Relaxed surfaces of VScO3 (Ibca)

Miller indices refer to the conventional cell with roughly a = 9.6 Å, b = 9.6 Å, c = 9.6 Å. A slab's termination, or an adsorbate's site, needn't be the most stable one. Unless it was free, the lattice is the bulk crystal's, which may come from another functional.

A (111) slab with OH added as an adsorbate (HO73Sc24V24, net moment 47 μB), relaxed in r2SCAN+U with the first 40 atoms held:
122
Lattice="13.5408 0 0 -6.7662 11.8425 0 0 0 22.4715" pbc="T T F"
O 5.202 11.188 6.242
O -0.057 2.121 6.311
O -5.225 11.053 6.338
O 6.631 8.217 6.494
O 3.516 1.996 6.638
O 6.494 2.235 6.652
O 10.334 2.387 6.652
O 8.535 4.992 6.665
O 5.167 5.245 6.672
O -1.707 11.318 6.745
O -1.948 4.868 6.774
O 3.675 7.966 6.758
Sc 8.452 2.959 7.034
Sc 6.967 6.295 7.019
V -0.006 0.175 7.089
Sc 10.512 0.409 7.139
V 4.83 3.315 7.105
V 8.157 9.276 7.134
V 6.638 0.43 7.249
Sc 1.655 2.769 7.154
Sc 5.099 9.391 7.247
Sc 3.162 0.039 7.323
V -1.437 3.022 7.342
V -3.402 5.991 7.262
V 3.526 6.15 7.289
Sc -0.354 5.956 7.495
O 1.501 6.864 7.544
O -1.889 7.385 7.494
V 2.067 8.846 7.524
Sc -1.643 9.406 7.503
O 0.382 9.834 7.59
O 8.501 0.867 7.801
O 3.039 4.261 7.796
O 8.702 7.395 7.771
O 3.276 10.349 7.912
O 0.322 4.075 8.035
O -3.653 9.813 8.012
O 12.062 1.074 8.23
O 6.775 10.237 8.219
O 1.512 1.102 8.265
O 5.28 3.216 8.996
O 8.304 3.307 9.016
O 6.637 6.045 9.02
O 6.459 0.275 9.21
O -3.266 5.858 9.294
O 3.639 6.369 9.301
O 3.668 0.13 9.433
O -1.81 3.463 9.426
O -0.346 6.197 9.479
O 1.891 8.833 9.518
O 4.844 8.806 9.453
O -1.523 9.241 9.505
V 8.218 1.277 9.78
Sc 3.611 4.319 9.792
Sc 1.645 6.795 9.774
Sc 8.469 6.858 9.781
V -1.965 7.308 9.788
Sc 0.322 10.207 9.764
V -0.014 4.159 9.978
V 6.783 4.16 10.007
V -3.395 10.087 9.966
V 3.385 10.077 9.985
V 1.945 1.014 10.168
Sc 5.053 1.429 10.193
Sc 11.883 1.519 10.198
Sc 9.896 4.006 10.246
V 5.311 7.035 10.192
Sc 6.444 9.943 10.19
O 0.33 2.13 10.488
O -3.688 8.2 10.503
O -5.265 10.929 10.464
O 1.924 11.347 10.511
O 4.885 11.315 10.46
O 1.783 4.86 10.569
O 9.893 1.95 10.686
O 3.245 2.449 10.685
O 7.073 8.031 10.741
O 6.871 2.245 10.921
O 5.238 5.02 10.966
O 8.236 5.083 11.019
O -1.51 7.221 11.697
O 1.469 7.242 11.74
O -0.01 9.923 11.747
O -0.342 4.251 11.933
O -3.128 10.358 11.941
O 3.487 9.798 12.052
O 4.814 0.917 12.191
O 5.035 7.448 12.174
O 10.489 4.045 12.296
O 12.053 1.414 12.425
O 6.386 10.23 12.383
O 1.866 0.932 12.481
Sc 0.336 2.362 12.476
Sc -5.137 10.759 12.465
V 4.707 11.295 12.456
V 1.433 5.293 12.624
Sc -3.157 8.336 12.579
V 9.987 2.155 12.688
V 3.384 2.331 12.704
V 6.891 7.956 12.697
Sc 1.675 10.767 12.717
Sc -1.639 5.548 12.804
Sc 3.02 7.905 12.83
V -1.382 10.897 12.826
Sc 6.544 2.019 12.926
Sc 5.091 5.365 12.933
V -0.003 8.152 12.873
O 8.323 3.016 13.109
V 8.722 5.029 13.108
O -3.598 6.347 13.131
O 9.879 0.322 13.216
O 1.93 3.452 13.194
O -5.042 8.848 13.233
O 4.982 3.332 13.287
O 3.203 5.924 13.309
O 7.069 6.106 13.295
O 6.902 0.099 13.462
O -1.557 9.114 13.619
O 0.046 6.198 13.66
O 1.561 8.97 13.724
O 8.729 4.743 14.925
H 8.515 5.577 15.363

A (111) slab with OH added as an adsorbate (HO73Sc24V24, net moment 47 μB), relaxed in r2SCAN+U with the first 40 atoms held:
122
Lattice="13.5408 0 0 -6.7662 11.8425 0 0 0 22.4715" pbc="T T F"
O 5.202 11.188 6.242
O -0.057 2.121 6.311
O -5.225 11.053 6.338
O 6.631 8.217 6.494
O 3.516 1.996 6.638
O 6.494 2.235 6.652
O 10.334 2.387 6.652
O 8.535 4.992 6.665
O 5.167 5.245 6.672
O -1.707 11.318 6.745
O -1.948 4.868 6.774
O 3.675 7.966 6.758
Sc 8.452 2.959 7.034
Sc 6.967 6.295 7.019
V -0.006 0.175 7.089
Sc 10.512 0.409 7.139
V 4.83 3.315 7.105
V 8.157 9.276 7.134
V 6.638 0.43 7.249
Sc 1.655 2.769 7.154
Sc 5.099 9.391 7.247
Sc 3.162 0.039 7.323
V -1.437 3.022 7.342
V -3.402 5.991 7.262
V 3.526 6.15 7.289
Sc -0.354 5.956 7.495
O 1.501 6.864 7.544
O -1.889 7.385 7.494
V 2.067 8.846 7.524
Sc -1.643 9.406 7.503
O 0.382 9.834 7.59
O 8.501 0.867 7.801
O 3.039 4.261 7.796
O 8.702 7.395 7.771
O 3.276 10.349 7.912
O 0.322 4.075 8.035
O -3.653 9.813 8.012
O 12.062 1.074 8.23
O 6.775 10.237 8.219
O 1.512 1.102 8.265
O 5.279 3.216 8.996
O 8.3 3.305 9.013
O 6.633 6.05 9.02
O 6.459 0.276 9.21
O -3.263 5.86 9.291
O 3.64 6.369 9.303
O 3.668 0.129 9.434
O -1.811 3.463 9.423
O -0.345 6.196 9.479
O 1.89 8.833 9.518
O 4.845 8.806 9.459
O -1.523 9.242 9.505
V 8.218 1.278 9.78
Sc 3.609 4.318 9.792
Sc 1.644 6.795 9.775
Sc 8.472 6.859 9.778
V -1.963 7.309 9.788
Sc 0.322 10.208 9.763
V -0.016 4.158 9.979
V 6.782 4.162 10.007
V -3.394 10.086 9.969
V 3.383 10.077 9.985
V 1.945 1.012 10.168
Sc 5.052 1.429 10.192
Sc 11.879 1.522 10.196
Sc 9.891 4.009 10.236
V 5.311 7.036 10.196
Sc 6.443 9.948 10.194
O 0.327 2.128 10.488
O -3.687 8.198 10.508
O -5.263 10.926 10.463
O 1.924 11.348 10.512
O 4.88 11.319 10.456
O 1.782 4.86 10.569
O 9.89 1.954 10.687
O 3.243 2.448 10.686
O 7.073 8.031 10.745
O 6.873 2.247 10.924
O 5.236 5.019 10.968
O 8.241 5.091 11.01
O -1.501 7.228 11.694
O 1.475 7.244 11.74
O -0.009 9.922 11.746
O -0.35 4.249 11.932
O -3.129 10.356 11.945
O 3.49 9.799 12.053
O 4.814 0.915 12.189
O 5.049 7.443 12.19
O 10.469 4.06 12.289
O 12.04 1.429 12.425
O 6.386 10.263 12.379
O 1.863 0.932 12.481
Sc 0.332 2.363 12.476
Sc -5.139 10.758 12.465
V 4.704 11.299 12.451
V 1.43 5.293 12.622
Sc -3.154 8.326 12.586
V 9.989 2.154 12.691
V 3.378 2.326 12.704
V 6.916 7.915 12.693
Sc 1.672 10.767 12.717
Sc -1.643 5.558 12.806
Sc 3.025 7.905 12.833
V -1.386 10.893 12.825
Sc 6.543 2.015 12.927
Sc 5.086 5.351 12.934
V 0.001 8.152 12.872
O 8.318 3.016 13.131
V 8.741 5.005 13.114
O 9.87 0.327 13.215
O 1.926 3.451 13.192
O -3.573 6.357 13.16
O -5.051 8.842 13.236
O 4.978 3.326 13.291
O 3.203 5.92 13.306
O 7.091 6.061 13.279
O 6.9 0.096 13.463
O -1.552 9.114 13.621
O 0.049 6.201 13.657
O 1.565 8.969 13.725
O 8.83 4.733 14.925
H 8.783 5.593 15.362

A (111) slab with OH added as an adsorbate (HO73Sc24V24, net moment 47 μB), relaxed in r2SCAN+U with the first 40 atoms held:
122
Lattice="13.5408 0 0 -6.7662 11.8425 0 0 0 22.4715" pbc="T T F"
O 5.202 11.188 6.242
O -0.057 2.121 6.311
O -5.225 11.053 6.338
O 6.631 8.217 6.494
O 3.516 1.996 6.638
O 6.494 2.235 6.652
O 10.334 2.387 6.652
O 8.535 4.992 6.665
O 5.167 5.245 6.672
O -1.707 11.318 6.745
O -1.948 4.868 6.774
O 3.675 7.966 6.758
Sc 8.452 2.959 7.034
Sc 6.967 6.295 7.019
V -0.006 0.175 7.089
Sc 10.512 0.409 7.139
V 4.83 3.315 7.105
V 8.157 9.276 7.134
V 6.638 0.43 7.249
Sc 1.655 2.769 7.154
Sc 5.099 9.391 7.247
Sc 3.162 0.039 7.323
V -1.437 3.022 7.342
V -3.402 5.991 7.262
V 3.526 6.15 7.289
Sc -0.354 5.956 7.495
O 1.501 6.864 7.544
O -1.889 7.385 7.494
V 2.067 8.846 7.524
Sc -1.643 9.406 7.503
O 0.382 9.834 7.59
O 8.501 0.867 7.801
O 3.039 4.261 7.796
O 8.702 7.395 7.771
O 3.276 10.349 7.912
O 0.322 4.075 8.035
O -3.653 9.813 8.012
O 12.062 1.074 8.23
O 6.775 10.237 8.219
O 1.512 1.102 8.265
O 5.277 3.216 8.998
O 8.289 3.303 9.008
O 6.626 6.058 9.023
O 6.459 0.276 9.211
O -3.258 5.864 9.283
O 3.644 6.369 9.308
O 3.671 0.13 9.433
O -1.815 3.466 9.415
O -0.343 6.196 9.479
O 1.888 8.831 9.516
O 4.85 8.804 9.476
O -1.522 9.243 9.505
V 8.215 1.277 9.782
Sc 3.607 4.316 9.79
Sc 1.645 6.794 9.776
Sc 8.48 6.861 9.769
V -1.96 7.311 9.788
Sc 0.321 10.207 9.764
V -0.021 4.158 9.98
V 6.782 4.164 10.007
V -3.393 10.085 9.973
V 3.38 10.074 9.985
V 1.944 1.011 10.167
Sc 5.053 1.429 10.195
Sc 11.868 1.531 10.191
Sc 9.88 4.012 10.216
V 5.313 7.036 10.214
Sc 6.439 9.971 10.205
O 4.861 11.33 10.442
O 0.319 2.121 10.49
O -3.687 8.195 10.512
O -5.251 10.921 10.455
O 1.921 11.344 10.515
O 1.777 4.855 10.568
O 9.881 1.958 10.683
O 3.242 2.448 10.685
O 7.077 8.032 10.754
O 6.875 2.248 10.933
O 5.234 5.013 10.974
O 8.249 5.095 10.986
O -1.492 7.234 11.69
O 1.49 7.241 11.741
O -0.005 9.911 11.747
O -0.368 4.245 11.931
O -3.131 10.352 11.952
O 3.502 9.79 12.052
O 4.812 0.911 12.189
O 5.108 7.413 12.247
O 10.415 4.087 12.258
O 12.002 1.474 12.427
O 6.395 10.412 12.362
V 4.693 11.321 12.439
O 1.866 0.94 12.47
Sc 0.32 2.363 12.475
Sc -5.143 10.771 12.464
V 1.422 5.289 12.619
Sc -3.146 8.309 12.602
V 9.99 2.14 12.695
V 3.37 2.32 12.702
V 7.014 7.786 12.671
Sc 1.67 10.753 12.719
Sc -1.666 5.57 12.809
Sc 3.042 7.902 12.838
V -1.39 10.88 12.823
Sc 6.539 1.996 12.934
Sc 5.077 5.317 12.941
V 0.008 8.143 12.873
V 8.771 4.937 13.14
O 9.85 0.326 13.214
O 8.313 2.986 13.191
O 1.915 3.448 13.19
O -3.533 6.401 13.22
O 8.455 8.836 13.232
O 4.972 3.308 13.308
O 3.206 5.904 13.292
O 7.166 5.934 13.264
O 6.896 0.08 13.464
O -1.543 9.109 13.626
O 0.046 6.2 13.652
O 1.581 8.954 13.728
O 9.213 4.641 14.899
H 9.608 5.448 15.253

A (111) slab with OH added as an adsorbate (HO73Sc24V24, net moment 47 μB), relaxed in r2SCAN+U with the first 40 atoms held:
122
Lattice="13.5408 0 0 -6.7662 11.8425 0 0 0 22.4715" pbc="T T F"
O 5.202 11.188 6.242
O -0.057 2.121 6.311
O -5.225 11.053 6.338
O 6.631 8.217 6.494
O 3.516 1.996 6.638
O 6.494 2.235 6.652
O 10.334 2.387 6.652
O 8.535 4.992 6.665
O 5.167 5.245 6.672
O -1.707 11.318 6.745
O -1.948 4.868 6.774
O 3.675 7.966 6.758
Sc 8.452 2.959 7.034
Sc 6.967 6.295 7.019
V -0.006 0.175 7.089
Sc 10.512 0.409 7.139
V 4.83 3.315 7.105
V 8.157 9.276 7.134
V 6.638 0.43 7.249
Sc 1.655 2.769 7.154
Sc 5.099 9.391 7.247
Sc 3.162 0.039 7.323
V -1.437 3.022 7.342
V -3.402 5.991 7.262
V 3.526 6.15 7.289
Sc -0.354 5.956 7.495
O 1.501 6.864 7.544
O -1.889 7.385 7.494
V 2.067 8.846 7.524
Sc -1.643 9.406 7.503
O 0.382 9.834 7.59
O 8.501 0.867 7.801
O 3.039 4.261 7.796
O 8.702 7.395 7.771
O 3.276 10.349 7.912
O 0.322 4.075 8.035
O -3.653 9.813 8.012
O 12.062 1.074 8.23
O 6.775 10.237 8.219
O 1.512 1.102 8.265
O 5.276 3.214 8.998
O 8.292 3.299 9.008
O 6.626 6.06 9.022
O 6.458 0.278 9.211
O -3.254 5.864 9.284
O 3.645 6.37 9.307
O 3.668 0.13 9.435
O -1.814 3.463 9.417
O -0.344 6.197 9.478
O 1.89 8.833 9.517
O 4.848 8.804 9.471
O -1.525 9.246 9.506
V 8.216 1.278 9.782
Sc 3.607 4.317 9.791
Sc 1.644 6.794 9.777
Sc 8.482 6.855 9.771
V -1.961 7.313 9.79
Sc 0.321 10.208 9.764
V -0.021 4.159 9.98
V 6.785 4.166 10.004
V -3.395 10.085 9.974
V 3.381 10.076 9.987
V 1.944 1.016 10.167
Sc 5.052 1.43 10.196
Sc 11.872 1.528 10.196
Sc 9.884 4.012 10.225
V 5.31 7.034 10.214
Sc 6.439 9.963 10.192
O 0.322 2.126 10.489
O -3.69 8.197 10.514
O -5.263 10.929 10.461
O 1.924 11.347 10.511
O 4.876 11.323 10.457
O 1.777 4.857 10.568
O 9.884 1.958 10.691
O 3.242 2.449 10.687
O 7.078 8.037 10.743
O 6.876 2.25 10.932
O 5.237 5.019 10.97
O 8.25 5.095 10.976
O -1.493 7.238 11.69
O 1.482 7.242 11.741
O -0.007 9.918 11.746
O -0.367 4.246 11.931
O -3.132 10.358 11.948
O 3.494 9.793 12.053
O 4.809 0.917 12.192
O 5.071 7.421 12.233
O 10.419 4.083 12.266
O 12.026 1.439 12.428
O 6.39 10.268 12.374
O 1.859 0.937 12.48
Sc 0.323 2.368 12.476
Sc -5.133 10.769 12.464
V 4.702 11.303 12.452
V 1.421 5.291 12.622
Sc -3.147 8.311 12.608
V 9.976 2.153 12.7
V 3.373 2.328 12.706
V 6.956 7.934 12.657
Sc 1.67 10.759 12.718
Sc -1.668 5.569 12.809
Sc 3.029 7.9 12.838
V -1.388 10.889 12.824
Sc 6.538 2.009 12.935
Sc 5.084 5.342 12.934
V 0.003 8.148 12.873
V 8.732 4.985 13.145
O 9.866 0.324 13.212
O 8.307 3.002 13.191
O 1.918 3.451 13.192
O 7.165 5.999 13.23
O -3.528 6.403 13.222
O 4.973 3.323 13.3
O 3.202 5.907 13.297
O -5.06 8.854 13.257
O 6.898 0.089 13.462
O -1.544 9.118 13.626
O 0.043 6.202 13.652
O 1.572 8.964 13.728
O 9.139 4.701 14.908
H 9.549 5.506 15.249

A (111) slab with O added as an adsorbate (O73Sc24V24, net moment 46 μB), relaxed in r2SCAN+U with the first 40 atoms held:
121
Lattice="13.5408 0 0 -6.7662 11.8425 0 0 0 22.4715" pbc="T T F"
O 5.202 11.188 6.242
O -0.057 2.121 6.311
O -5.225 11.053 6.338
O 6.631 8.217 6.494
O 3.516 1.996 6.638
O 6.494 2.235 6.652
O 10.334 2.387 6.652
O 8.535 4.992 6.665
O 5.167 5.245 6.672
O -1.707 11.318 6.745
O -1.948 4.868 6.774
O 3.675 7.966 6.758
Sc 8.452 2.959 7.034
Sc 6.967 6.295 7.019
V -0.006 0.175 7.089
Sc 10.512 0.409 7.139
V 4.83 3.315 7.105
V 8.157 9.276 7.134
V 6.638 0.43 7.249
Sc 1.655 2.769 7.154
Sc 5.099 9.391 7.247
Sc 3.162 0.039 7.323
V -1.437 3.022 7.342
V -3.402 5.991 7.262
V 3.526 6.15 7.289
Sc -0.354 5.956 7.495
O 1.501 6.864 7.544
O -1.889 7.385 7.494
V 2.067 8.846 7.524
Sc -1.643 9.406 7.503
O 0.382 9.834 7.59
O 8.501 0.867 7.801
O 3.039 4.261 7.796
O 8.702 7.395 7.771
O 3.276 10.349 7.912
O 0.322 4.075 8.035
O -3.653 9.813 8.012
O 12.062 1.074 8.23
O 6.775 10.237 8.219
O 1.512 1.102 8.265
O 5.271 3.206 8.995
O 8.31 3.287 9.01
O 6.612 6.073 9.012
O 6.46 0.275 9.211
O -3.247 5.865 9.289
O 3.643 6.37 9.309
O 3.669 0.131 9.433
O -1.825 3.465 9.433
O -0.343 6.199 9.479
O 1.89 8.834 9.518
O 4.847 8.804 9.474
O -1.521 9.246 9.507
V 8.209 1.274 9.777
Sc 3.609 4.317 9.792
Sc 1.645 6.794 9.778
Sc 8.479 6.855 9.769
V -1.958 7.313 9.791
Sc 0.324 10.207 9.766
V -0.025 4.16 9.977
V 6.79 4.175 9.994
V -3.393 10.086 9.97
V 3.384 10.075 9.989
V 1.945 1.014 10.166
Sc 5.052 1.431 10.192
Sc 11.881 1.529 10.198
V 5.31 7.032 10.216
Sc 6.441 9.96 10.194
Sc 9.865 4.041 10.262
O 0.323 2.13 10.484
O -3.685 8.201 10.51
O -5.259 10.928 10.461
O 4.876 11.322 10.458
O 1.928 11.354 10.511
O 1.775 4.856 10.569
O 9.876 1.972 10.726
O 3.241 2.448 10.689
O 7.08 8.035 10.746
O 6.879 2.247 10.928
O 8.236 5.104 10.915
O 5.239 5.015 10.968
O -1.498 7.225 11.699
O 1.483 7.242 11.743
O 0.004 9.92 11.75
O -0.375 4.246 11.929
O -3.126 10.356 11.947
O 3.496 9.792 12.056
O 4.811 0.916 12.191
O 5.08 7.41 12.241
O 12.046 1.402 12.41
O 10.417 4.05 12.391
O 6.401 10.26 12.37
O 1.859 0.933 12.478
Sc 0.322 2.36 12.473
Sc -5.132 10.763 12.464
V 4.725 11.294 12.458
V 1.427 5.289 12.621
Sc -3.147 8.323 12.592
V 9.95 2.136 12.662
V 3.37 2.326 12.706
V 6.97 7.903 12.658
Sc 1.683 10.761 12.728
Sc -1.653 5.557 12.816
Sc 3.035 7.897 12.841
V -1.379 10.894 12.823
Sc 6.534 2.018 12.924
Sc 5.097 5.338 12.939
V 0.007 8.149 12.876
O -3.586 6.37 13.135
O 9.88 0.326 13.237
O 8.28 3.083 13.163
O 1.913 3.447 13.191
O 4.967 3.317 13.301
O 3.205 5.902 13.293
O 7.152 5.99 13.286
O -5.046 8.846 13.251
V 8.762 4.994 13.381
O 6.908 0.101 13.456
O -1.544 9.116 13.619
O 0.047 6.197 13.656
O 1.576 8.963 13.731
O 8.966 4.823 14.935

A (111) slab with O added as an adsorbate (O73Sc24V24, net moment 46 μB), relaxed in r2SCAN+U with the first 40 atoms held:
121
Lattice="13.5408 0 0 -6.7662 11.8425 0 0 0 22.4715" pbc="T T F"
O 5.202 11.188 6.242
O -0.057 2.121 6.311
O -5.225 11.053 6.338
O 6.631 8.217 6.494
O 3.516 1.996 6.638
O 6.494 2.235 6.652
O 10.334 2.387 6.652
O 8.535 4.992 6.665
O 5.167 5.245 6.672
O -1.707 11.318 6.745
O -1.948 4.868 6.774
O 3.675 7.966 6.758
Sc 8.452 2.959 7.034
Sc 6.967 6.295 7.019
V -0.006 0.175 7.089
Sc 10.512 0.409 7.139
V 4.83 3.315 7.105
V 8.157 9.276 7.134
V 6.638 0.43 7.249
Sc 1.655 2.769 7.154
Sc 5.099 9.391 7.247
Sc 3.162 0.039 7.323
V -1.437 3.022 7.342
V -3.402 5.991 7.262
V 3.526 6.15 7.289
Sc -0.354 5.956 7.495
O 1.501 6.864 7.544
O -1.889 7.385 7.494
V 2.067 8.846 7.524
Sc -1.643 9.406 7.503
O 0.382 9.834 7.59
O 8.501 0.867 7.801
O 3.039 4.261 7.796
O 8.702 7.395 7.771
O 3.276 10.349 7.912
O 0.322 4.075 8.035
O -3.653 9.813 8.012
O 12.062 1.074 8.23
O 6.775 10.237 8.219
O 1.512 1.102 8.265
O 5.276 3.21 8.992
O 8.315 3.28 9.018
O 6.623 6.063 9.015
O 6.457 0.279 9.209
O -3.256 5.862 9.295
O 3.642 6.372 9.304
O 3.67 0.134 9.427
O -1.829 3.459 9.428
O -0.34 6.193 9.475
O 1.892 8.836 9.518
O 4.847 8.813 9.469
O -1.516 9.247 9.503
V 8.191 1.269 9.777
Sc 3.614 4.323 9.791
Sc 1.647 6.793 9.774
Sc 8.469 6.862 9.787
V -1.957 7.312 9.793
Sc 0.323 10.203 9.755
V -0.021 4.162 9.982
V 6.788 4.175 10.002
V -3.391 10.083 9.97
V 3.387 10.077 9.981
V 1.945 1.01 10.168
Sc 5.042 1.435 10.182
Sc 11.892 1.538 10.187
V 5.315 7.041 10.207
Sc 6.455 9.954 10.199
Sc 9.873 4.047 10.263
O 4.871 11.335 10.437
O 0.315 2.121 10.495
O -3.68 8.201 10.502
O -5.249 10.923 10.453
O 1.92 11.358 10.511
O 1.778 4.856 10.565
O 3.238 2.452 10.682
O 9.863 1.957 10.756
O 7.076 8.038 10.763
O 6.866 2.247 10.934
O 5.242 5.015 10.97
O 8.234 5.082 10.961
O -1.472 7.231 11.681
O 1.499 7.244 11.737
O 0.006 9.909 11.74
O -0.36 4.25 11.929
O -3.117 10.369 11.937
O 3.503 9.826 12.062
O 4.811 0.914 12.183
O 5.072 7.439 12.203
O 10.44 4.007 12.346
O 11.989 1.458 12.42
O 6.397 10.412 12.364
V 4.738 11.305 12.422
O 1.864 0.949 12.467
Sc 0.315 2.371 12.484
Sc -5.124 10.767 12.465
V 9.927 2.067 12.64
V 1.43 5.297 12.62
Sc -3.158 8.308 12.598
V 3.361 2.335 12.7
V 6.967 7.786 12.718
Sc 1.65 10.738 12.715
Sc -1.663 5.57 12.827
Sc 3.048 7.896 12.834
V -1.397 10.863 12.818
Sc 6.484 1.959 12.917
Sc 5.104 5.336 12.948
V 0.008 8.136 12.868
O 8.395 2.783 13.119
O 9.87 0.367 13.225
O 1.909 3.453 13.195
O -3.508 6.43 13.176
O 8.473 8.864 13.204
O 4.975 3.307 13.304
V 8.847 4.939 13.339
O 3.208 5.915 13.301
O 7.072 6.027 13.33
O 6.893 0.065 13.469
O -1.532 9.111 13.619
O 0.055 6.208 13.65
O 1.582 8.966 13.719
O 8.996 4.626 14.887

A (111) slab with O added as an adsorbate (O73Sc24V24, net moment 46 μB), relaxed in r2SCAN+U with the first 40 atoms held:
121
Lattice="13.5408 0 0 -6.7662 11.8425 0 0 0 22.4715" pbc="T T F"
O 5.202 11.188 6.242
O -0.057 2.121 6.311
O -5.225 11.053 6.338
O 6.631 8.217 6.494
O 3.516 1.996 6.638
O 6.494 2.235 6.652
O 10.334 2.387 6.652
O 8.535 4.992 6.665
O 5.167 5.245 6.672
O -1.707 11.318 6.745
O -1.948 4.868 6.774
O 3.675 7.966 6.758
Sc 8.452 2.959 7.034
Sc 6.967 6.295 7.019
V -0.006 0.175 7.089
Sc 10.512 0.409 7.139
V 4.83 3.315 7.105
V 8.157 9.276 7.134
V 6.638 0.43 7.249
Sc 1.655 2.769 7.154
Sc 5.099 9.391 7.247
Sc 3.162 0.039 7.323
V -1.437 3.022 7.342
V -3.402 5.991 7.262
V 3.526 6.15 7.289
Sc -0.354 5.956 7.495
O 1.501 6.864 7.544
O -1.889 7.385 7.494
V 2.067 8.846 7.524
Sc -1.643 9.406 7.503
O 0.382 9.834 7.59
O 8.501 0.867 7.801
O 3.039 4.261 7.796
O 8.702 7.395 7.771
O 3.276 10.349 7.912
O 0.322 4.075 8.035
O -3.653 9.813 8.012
O 12.062 1.074 8.23
O 6.775 10.237 8.219
O 1.512 1.102 8.265
O 5.263 3.203 8.992
O 8.296 3.285 9.005
O 6.621 6.069 9.012
O 6.46 0.272 9.211
O -3.242 5.868 9.293
O 3.644 6.369 9.304
O 3.669 0.137 9.427
O -1.817 3.471 9.433
O -0.339 6.199 9.475
O 1.891 8.831 9.514
O 4.847 8.805 9.477
O -1.514 9.256 9.498
Sc 0.323 10.203 9.735
V 8.212 1.29 9.783
Sc 3.619 4.315 9.792
Sc 1.654 6.791 9.757
Sc 8.479 6.858 9.786
V -1.951 7.317 9.776
V -0.029 4.161 9.982
V 6.792 4.172 9.999
V -3.389 10.092 9.966
V 3.391 10.066 9.987
V 1.942 1.013 10.167
Sc 5.05 1.433 10.19
Sc 11.864 1.532 10.195
V 5.328 7.033 10.201
Sc 6.452 9.958 10.215
Sc 9.863 4.022 10.261
O 4.853 11.322 10.443
O 0.318 2.135 10.489
O -3.665 8.205 10.491
O -5.244 10.924 10.456
O 1.902 11.333 10.543
O 1.778 4.867 10.578
O 9.874 1.956 10.69
O 3.24 2.451 10.689
O 7.084 8.032 10.765
O 6.865 2.245 10.922
O 8.231 5.091 10.921
O 5.241 5.012 10.969
O 1.528 7.246 11.735
O -1.413 7.301 11.674
O -0.007 9.825 11.733
O -3.107 10.365 11.944
O -0.344 4.281 11.951
O 3.496 9.774 12.079
O 4.811 0.893 12.19
O 5.097 7.412 12.22
O 10.462 4.045 12.324
O 12.019 1.453 12.419
O 6.399 10.438 12.356
V 4.713 11.329 12.444
O 1.863 0.951 12.473
Sc 0.32 2.371 12.473
Sc -5.142 10.769 12.471
V 1.444 5.301 12.597
Sc -3.154 8.322 12.574
Sc 1.696 10.787 12.649
V 9.981 2.133 12.711
V 3.371 2.318 12.701
V 7.015 7.726 12.714
Sc -1.688 5.608 12.783
Sc 3.102 7.862 12.809
V -1.373 10.863 12.786
Sc 6.537 1.99 12.927
V 0.06 8.169 12.878
Sc 5.128 5.307 12.953
O -3.523 6.45 13.07
O 9.861 0.294 13.227
O 8.303 2.883 13.184
O 1.921 3.469 13.177
O 8.477 8.856 13.196
O 4.967 3.295 13.299
O 3.216 5.911 13.311
O 6.913 0.042 13.415
V 8.888 4.881 13.387
O 7.094 5.969 13.355
O 0.036 6.346 13.604
O -1.468 9.094 13.614
O 1.477 8.895 13.701
O 9.242 4.701 14.924
